Relaxed structures: Hf2Ir

In Hf2Ir, one Hf atom in 16 (6-fold site) was replaced by Sc, Ti or Nb. All runs used one cell of 24 atoms, in which the atoms and the lattice relaxed.

Hf2Ir (Fd-3m), relaxed in PBEsol:
{"group": "Fd-3m", "origin": 2, "cell": {"a": 12.256}, "sites": [["Hf", "16c", 0, 0, 0], ["Hf", "48f", 0.0623, 0.375, 0.875], ["Ir", "32e", 0.0284, 0.0284, 0.2216]]}

Sc substituting for Hf (6-fold site) in Hf2Ir (Fd-3m), 1 in 16, relaxed in r2SCAN:
{"group": "R-3m", "cell": {"a": 8.741, "c": 21.292}, "sites": [["Hf", "9e", 0, 0.5, 0], ["Hf", "18h", 0.0831, 0.5415, 0.8539], ["Hf", "18h", 0.0833, 0.5417, 0.604], ["Ir", "6c", 0, 0, 0.2787], ["Ir", "18h", 0.071, 0.5355, 0.2604], ["Sc", "3b", 0, 0, 0.5]]}

Sc substituting for Hf (6-fold site) in Hf2Ir (Fd-3m), 1 in 16, relaxed in PBEsol:
{"group": "R-3m", "cell": {"a": 8.665, "c": 21.176}, "sites": [["Hf", "9e", 0, 0.5, 0], ["Hf", "18h", 0.0825, 0.5413, 0.854], ["Hf", "18h", 0.0833, 0.5417, 0.604], ["Ir", "6c", 0, 0, 0.2792], ["Ir", "18h", 0.074, 0.537, 0.2603], ["Sc", "3b", 0, 0, 0.5]]}

Ti substituting for Hf (6-fold site) in Hf2Ir (Fd-3m), 1 in 16, relaxed in r2SCAN:
{"group": "R-3m", "cell": {"a": 8.611, "c": 21.647}, "sites": [["Hf", "9d", 0, 0.5, 0.5], ["Hf", "18h", 0.0785, 0.5393, 0.3544], ["Hf", "18h", 0.0853, 0.5427, 0.1034], ["Ir", "6c", 0, 0, 0.2244], ["Ir", "18h", 0.0858, 0.5429, 0.7568], ["Ti", "3a", 0, 0, 0]]}

Ti substituting for Hf (6-fold site) in Hf2Ir (Fd-3m), 1 in 16, relaxed in PBEsol:
{"group": "R-3m", "cell": {"a": 8.549, "c": 21.464}, "sites": [["Hf", "9d", 0, 0.5, 0.5], ["Hf", "18h", 0.0781, 0.5391, 0.3544], ["Hf", "18h", 0.0849, 0.5425, 0.1037], ["Ir", "6c", 0, 0, 0.2233], ["Ir", "18h", 0.0887, 0.5444, 0.7572], ["Ti", "3a", 0, 0, 0]]}

Nb substituting for Hf (6-fold site) in Hf2Ir (Fd-3m), 1 in 16, relaxed in r2SCAN:
{"group": "R-3m", "cell": {"a": 8.666, "c": 21.534}, "sites": [["Hf", "9d", 0, 0.5, 0.5], ["Hf", "18h", 0.0816, 0.5408, 0.3542], ["Hf", "18h", 0.0848, 0.5424, 0.1039], ["Ir", "6c", 0, 0, 0.2244], ["Ir", "18h", 0.0821, 0.541, 0.7577], ["Nb", "3a", 0, 0, 0]]}

Nb substituting for Hf (6-fold site) in Hf2Ir (Fd-3m), 1 in 16, relaxed in PBEsol:
{"group": "R-3m", "cell": {"a": 8.604, "c": 21.348}, "sites": [["Hf", "9d", 0, 0.5, 0.5], ["Hf", "18h", 0.0806, 0.5403, 0.3543], ["Hf", "18h", 0.0845, 0.5422, 0.1041], ["Ir", "6c", 0, 0, 0.2233], ["Ir", "18h", 0.0845, 0.5422, 0.7583], ["Nb", "3a", 0, 0, 0]]}
